Relaxed crystal structures

Lu3Th (P63/mmc), relaxed in r2SCAN:
{"group": "P6_3/mmc", "cell": {"a": 7.05, "c": 5.624}, "sites": [["Lu", "6h", 0.8338, 0.6676, 0.25], ["Th", "2c", "1/3", "2/3", 0.25]]}

LaAc3 (P63/mmc), relaxed in r2SCAN:
{"group": "P6_3/mmc", "cell": {"a": 8.013, "c": 6.439}, "sites": [["La", "2c", "1/3", "2/3", 0.25], ["Ac", "6h", 0.8315, 0.663, 0.25]]}

VRu3 (P63/mmc), relaxed in r2SCAN:
{"group": "P6_3/mmc", "cell": {"a": 5.415, "c": 4.234}, "sites": [["V", "2c", "1/3", "2/3", 0.25], ["Ru", "6h", 0.8307, 0.6614, 0.25]]}

Ni3Rh (P63/mmc), relaxed in r2SCAN:
{"group": "P6_3/mmc", "cell": {"a": 5.078, "c": 4.118}, "sites": [["Ni", "6h", 0.8367, 0.6734, 0.25], ["Rh", "2c", "1/3", "2/3", 0.25]]}
